Relaxed structures: Ia-3 In2O3(110) on F-43m BeS(110)

1 cell of In2O3(110) on 4 of BeS(110), with [1-11] along [1-1-1]; the film is strained by −4.2% and −4.2% in the plane and +4.6% along its normal. The learned potential PET-MAD placed the film on the substrate, for up to three pairs of terminations. DFT then relaxed up to 6 Å on each side of the interface, with the rest of the substrate held and the rest of the film rigid, and the same atoms of each slab alone.

The strained slab of Ia-3 In2O3(110) alone (48 In and 72 O atoms), relaxed in r2SCAN+rVV10:
120
Lattice="6.8798 4.8647 0 -6.8798 4.8647 0 0 0 34.56" pbc="T T F"
O 3.186 6.258 6.68
O 3.589 3.299 6.825
O -0.023 5.464 6.846
O 0.1 1.242 6.856
In 1.954 2.019 6.935
In -1.801 1.906 7.078
O -3.471 5.421 7.075
In -1.75 6.696 7.057
O -0.315 8.202 7.125
In 1.402 7.043 7.264
O -1.698 3.365 8.522
In 3.18 4.547 8.493
O 1.504 3.142 8.648
O -5.051 3.719 8.787
In -0.041 4.652 8.828
In -0.059 9.468 8.779
O 4.955 5.555 8.865
In -3.277 4.703 9.11
O 1.668 5.901 9.152
O -1.632 6.089 9.157
In -1.55 2.194 10.442
O 0.25 1.037 10.529
O 3.474 3.806 10.55
O -0.272 8.16 10.554
In 1.669 2.59 10.734
In 1.677 7.359 10.701
O -3.248 3.29 10.862
O -0.131 3.797 10.852
O -3.811 5.912 10.858
In -1.984 7.077 10.998
O 1.743 5.925 12.245
In 6.628 4.705 12.314
O 4.985 6.105 12.323
O -1.611 5.584 12.518
In -3.482 4.644 12.577
In 3.397 4.645 12.576
O 1.526 8.57 12.636
O 1.81 3.183 12.828
In 0.166 4.583 12.837
O -1.829 8.228 12.907
In 1.889 7.088 14.18
O 0.033 0.63 14.314
O -3.176 3.377 14.323
O -3.71 5.995 14.297
In -1.761 1.833 14.454
In -1.76 6.794 14.453
O -0.348 3.377 14.582
O 3.321 5.494 14.593
O 0.188 5.995 14.609
In 1.469 2.227 14.726
O -1.697 8.227 16
In -3.692 4.586 16.066
O 1.544 8.048 16.078
O 1.83 3.709 16.271
In -0.042 4.645 16.33
In -0.042 9.509 16.33
O -1.914 5.581 16.39
O -1.627 1.24 16.584
In 3.608 4.704 16.593
O -5.267 5.926 16.66
In -1.552 7.064 17.934
O -0.273 3.295 18.052
O -3.406 3.795 18.066
O 0.265 5.913 18.077
In 1.676 2.495 18.207
In 1.678 7.456 18.207
O 3.091 5.909 18.337
O -0.118 8.658 18.346
O 3.626 3.294 18.363
In -1.974 2.201 18.48
In -0.252 4.705 19.823
O -5.137 5.925 19.753
O -1.895 6.105 19.831
O 5.268 5.584 20.026
O 1.526 3.706 20.144
In -3.482 4.645 20.084
In 3.398 4.644 20.085
O 1.81 8.048 20.336
In 0.166 9.448 20.345
O -1.829 3.364 20.416
In 1.889 2.223 21.688
O 3.704 3.377 21.831
O 0.033 5.495 21.822
O 3.17 5.995 21.805
In -1.76 1.93 21.961
In -1.761 6.698 21.962
O 0.188 1.13 22.117
O -3.559 5.493 22.101
O -0.348 8.242 22.091
In 1.469 7.091 22.234
O -1.729 3.361 23.499
O 1.532 3.178 23.575
In 3.18 4.58 23.556
O -5.044 3.702 23.787
In -0.056 4.642 23.794
In -0.032 9.501 23.828
O 4.969 5.564 23.881
In -3.273 4.724 24.087
O -1.626 6.123 24.121
O 1.606 5.922 24.177
In -1.565 2.161 25.429
O 0.29 1.052 25.535
O 3.467 3.786 25.523
O -0.243 8.135 25.586
In 1.677 2.601 25.718
O -3.278 3.264 25.85
O -0.173 3.794 25.755
In 1.669 7.339 25.753
O -3.744 5.938 25.851
In -1.961 7.075 26.096
In 6.578 4.703 27.291
O 1.745 5.987 27.341
O 5.024 6.131 27.352
In -3.492 4.607 27.484
In 3.41 4.702 27.485
In 0.204 4.623 27.64
O -1.658 5.424 27.747
O 1.737 3.262 27.828
O -5.345 3.98 27.803
O -1.876 8.273 27.883

The interface (44 Be, 48 In, 72 O and 44 S atoms), relaxed in r2SCAN+rVV10:
208
Lattice="6.8798 4.8647 0 -6.8798 4.8647 0 0 0 53.76" pbc="T T F"
S -1.723 3.59 6.805
S 1.717 3.59 6.805
S -1.723 8.455 6.805
S 1.717 8.455 6.805
Be -3.442 4.526 7.296
Be -0.002 4.526 7.296
Be 3.438 4.526 7.296
Be -0.002 9.39 7.296
S 0.002 1.22 8.613
Be -1.718 2.434 8.555
Be 1.722 2.434 8.555
S -3.438 6.085 8.613
S 0.002 6.085 8.613
S 3.441 6.085 8.613
Be -1.718 7.299 8.555
Be 1.722 7.299 8.555
S -1.72 3.641 10.311
S 1.72 3.641 10.311
Be -3.439 4.861 10.341
Be 0.001 4.861 10.341
Be 3.441 4.861 10.341
S -1.72 8.506 10.311
S 1.72 8.506 10.311
Be 0.001 9.726 10.341
S 0 1.216 12.034
Be -1.72 2.432 12.034
Be 1.72 2.432 12.034
S -3.44 6.081 12.034
S 0 6.081 12.034
S 3.44 6.081 12.034
Be -1.72 7.297 12.034
Be 1.72 7.297 12.034
Be 0 0 13.754
S -5.16 3.649 13.754
S -1.72 3.648 13.754
S 1.72 3.648 13.754
S 5.16 3.648 13.754
Be -3.44 4.865 13.754
Be 0 4.865 13.754
Be 3.44 4.865 13.754
S 0 1.216 15.474
Be -1.72 2.432 15.474
Be 1.72 2.432 15.474
S -3.44 6.081 15.474
S 0 6.081 15.474
S 3.44 6.081 15.474
Be -1.72 7.297 15.474
Be 1.72 7.297 15.474
Be 0 0 17.194
S -5.16 3.648 17.194
S -1.72 3.648 17.194
S 1.72 3.648 17.194
S 5.16 3.648 17.194
Be -3.44 4.865 17.194
Be 0 4.865 17.194
Be 3.44 4.865 17.194
S 0 1.216 18.914
Be -1.72 2.432 18.914
Be 1.72 2.432 18.914
S -3.44 6.081 18.914
S 0 6.081 18.914
S 3.44 6.081 18.914
Be -1.72 7.297 18.914
Be 1.72 7.297 18.914
S 1.722 3.646 20.628
S -5.159 3.654 20.606
S -1.724 3.65 20.623
S 5.162 3.65 20.609
Be -6.876 4.867 20.638
Be -0.002 4.864 20.649
Be 3.437 4.853 20.602
Be -3.436 4.879 20.66
Be -1.685 2.417 22.317
Be 1.719 2.4 22.329
S 3.42 6.095 22.345
Be -1.7 7.287 22.31
Be 1.664 7.312 22.307
S 0.01 1.218 22.351
S -3.422 6.072 22.404
S -0.009 6.058 22.389
Be 3.428 4.532 23.648
S -1.703 3.573 24.029
S -5.198 3.694 23.954
S 5.217 3.714 23.979
S 1.693 3.616 24.065
Be -0.046 4.838 24.219
Be 0.066 0.171 24.255
Be -3.418 4.818 24.261
O 0.115 1.085 25.547
O -3.373 5.62 25.588
O -0.085 5.575 25.59
In 1.46 7.003 25.946
In -1.669 2.047 26.106
In -1.771 7.025 26.067
In 1.889 2.109 26.262
O -3.561 2.778 26.382
O 3.519 3.396 26.512
O -0.101 8.095 26.667
In -3.263 4.453 27.609
O -1.39 3.314 27.789
O 4.957 5.561 27.754
O 1.734 5.997 27.839
In -0.026 4.862 27.929
O -5.001 5.553 27.961
O -1.832 6.01 28.032
In -0.037 9.572 28.024
O 1.323 3.267 28.068
In 3.205 4.443 28.233
In -1.947 2.119 29.529
O -3.606 3.513 29.542
O 0.038 8.15 29.56
In 1.684 2.024 29.794
O 3.558 2.943 29.769
In 1.699 6.874 29.831
O -0.183 1.081 29.874
O 0.097 5.411 30.067
O 3.381 5.606 30.124
In -1.551 6.802 30.073
In 0.18 9.322 31.413
O -1.674 2.861 31.545
O 1.46 3.362 31.531
O -4.883 5.608 31.556
In -3.47 4.066 31.686
In 3.409 4.161 31.686
O -2.057 5.613 31.816
O 1.614 7.728 31.825
O -1.521 8.227 31.842
In -0.242 4.455 31.959
O 3.475 5.597 33.232
O -0.162 0.552 33.31
In 1.481 1.951 33.302
O 0.121 5.938 33.505
In -1.75 2.011 33.563
O 3.258 2.951 33.623
In -1.75 6.877 33.564
O -3.337 3.473 33.815
In 1.898 6.938 33.824
O -0.097 3.293 33.895
In 3.621 4.434 35.167
O -1.978 5.526 35.285
O -5.114 6.027 35.301
O -1.443 8.145 35.31
In -0.027 4.727 35.44
In -0.029 9.688 35.441
O 1.921 5.527 35.596
O 5.053 6.028 35.58
O 1.384 8.144 35.57
In -3.679 4.43 35.713
O 0.035 3.294 36.987
O 3.276 3.474 37.065
In -1.96 6.935 37.053
In 1.69 2.013 37.317
O -3.317 2.947 37.258
In 1.691 6.876 37.317
O -0.182 5.94 37.377
O 0.106 0.551 37.571
In -1.539 1.952 37.58
O -3.535 5.596 37.648
In 0.18 4.458 38.922
O 1.46 8.226 39.039
O 1.997 5.608 39.064
O -1.674 7.726 39.053
In 3.41 4.066 39.194
In -3.471 4.161 39.194
O 1.614 2.863 39.334
O 4.823 5.613 39.325
O -1.521 3.362 39.35
In -0.242 9.32 39.468
O -3.405 5.597 40.74
O -0.162 5.416 40.818
In 1.481 6.816 40.81
O 0.121 1.073 41.013
In -1.75 2.012 41.072
O -3.622 2.951 41.131
In -1.75 6.876 41.071
In 1.898 2.073 41.332
O 3.542 3.473 41.323
O -0.097 8.158 41.403
In -3.249 4.445 42.648
O -1.422 3.279 42.793
O 4.896 5.52 42.788
O 1.778 6.027 42.798
In -0.021 4.822 42.911
In -0.03 9.591 42.945
O 1.398 3.269 43.118
O -4.963 5.525 43.095
O -1.828 6.035 43.094
In 3.199 4.423 43.206
In -1.958 2.07 44.54
O -3.602 3.454 44.487
O -0.023 8.133 44.495
O 3.57 2.918 44.781
In 1.685 6.885 44.819
O -0.18 1.094 44.86
In 1.708 1.972 44.869
O 0.139 5.38 44.996
O 3.343 5.598 45.127
In -1.536 6.776 45.15
In 0.24 9.277 46.389
O -4.927 5.572 46.532
O -1.766 2.787 46.581
In -3.486 4.069 46.585
In 3.448 4.138 46.581
In -0.31 4.259 46.721
O 1.546 3.475 46.78
O -1.943 5.538 46.831
O 1.669 7.693 46.804
O -1.541 8.484 46.973

The strained slab of Ia-3 In2O3(110) alone (48 In and 72 O atoms), relaxed in r2SCAN+rVV10:
120
Lattice="6.8798 4.8647 0 -6.8798 4.8647 0 0 0 34.56" pbc="T T F"
O 0.117 1.359 6.732
O -0.091 5.49 6.736
O -3.353 5.628 6.68
O -3.572 2.774 6.806
In 1.447 6.846 6.919
In -1.734 1.965 7.083
In -1.758 6.921 7.072
O 3.515 3.48 7.216
O -0.089 8.206 7.232
In 1.954 2.056 7.269
In -3.27 4.434 8.461
O -1.485 3.294 8.704
O 4.928 5.493 8.707
In -0.027 4.821 8.839
O 1.821 6.019 8.799
In -0.02 9.558 8.812
O 1.359 3.272 9.023
O -4.988 5.496 8.973
O -1.819 6.009 9.037
In 3.215 4.383 9.127
O -3.604 3.482 10.437
O 0.042 8.145 10.388
In -1.958 2.08 10.47
In 1.681 1.994 10.729
O 3.56 2.925 10.678
O -0.19 1.058 10.778
In 1.706 6.863 10.762
O 0.118 5.398 10.986
In -1.532 6.801 11.001
O 3.38 5.582 11.059
In 0.183 9.312 12.325
O 1.462 3.351 12.442
O -1.671 2.85 12.457
O -4.88 5.597 12.467
In -3.467 4.055 12.598
In 3.411 4.15 12.597
O -2.054 5.602 12.728
O 1.617 7.717 12.737
O -1.519 8.216 12.754
In -0.239 4.444 12.871
O 3.478 5.586 14.143
O -0.16 0.541 14.222
In 1.483 1.94 14.213
O 0.123 5.927 14.416
In -1.747 2.001 14.474
O 3.261 2.94 14.534
In -1.747 6.866 14.475
O -3.335 3.462 14.726
In 1.901 6.927 14.735
O -0.094 3.282 14.806
In 3.624 4.423 16.079
O -1.975 5.515 16.196
O -5.111 6.016 16.213
O -1.441 8.134 16.222
In -0.025 4.716 16.352
In -0.026 9.677 16.352
O 1.923 5.516 16.507
O 5.056 6.017 16.491
O 1.387 8.133 16.481
In -3.676 4.419 16.625
O 0.038 3.283 17.898
O 3.279 3.463 17.976
In -1.957 6.924 17.965
In 1.693 2.002 18.229
O -3.315 2.937 18.169
In 1.693 6.865 18.229
O -0.179 5.929 18.288
O 0.108 0.541 18.482
In -1.536 1.941 18.491
O -3.532 5.585 18.559
In 0.183 4.447 19.833
O 2 5.597 19.975
O -1.671 7.715 19.965
O 1.462 8.216 19.951
In 3.413 4.055 20.106
In -3.469 4.15 20.105
O 1.617 2.852 20.245
O 4.826 5.602 20.236
O -1.519 3.351 20.262
In -0.239 9.309 20.379
O -0.16 5.405 21.73
O -3.402 5.586 21.651
In 1.483 6.805 21.721
O 0.123 1.062 21.925
In -1.747 2.001 21.983
O -3.619 2.94 22.043
In -1.747 6.865 21.982
In 1.901 2.062 22.244
O 3.545 3.462 22.235
O -0.094 8.147 22.314
In -3.247 4.435 23.559
O -1.42 3.268 23.704
O 4.899 5.509 23.699
O 1.78 6.016 23.709
In -0.018 4.811 23.822
In -0.027 9.58 23.857
O 1.401 3.258 24.03
O -4.96 5.514 24.006
O -1.825 6.024 24.006
In 3.201 4.412 24.117
O -3.599 3.443 25.399
O -0.02 8.122 25.407
In -1.956 2.059 25.451
O 3.573 2.907 25.692
In 1.688 6.874 25.731
O -0.177 1.083 25.771
In 1.711 1.961 25.78
O 0.141 5.369 25.907
O 3.345 5.587 26.039
In -1.534 6.766 26.061
In 0.242 9.266 27.3
O -4.925 5.561 27.443
O -1.764 2.776 27.493
In -3.483 4.058 27.496
In 3.451 4.127 27.492
In -0.307 4.248 27.632
O 1.548 3.464 27.691
O -1.94 5.527 27.743
O 1.672 7.683 27.716
O -1.538 8.473 27.884
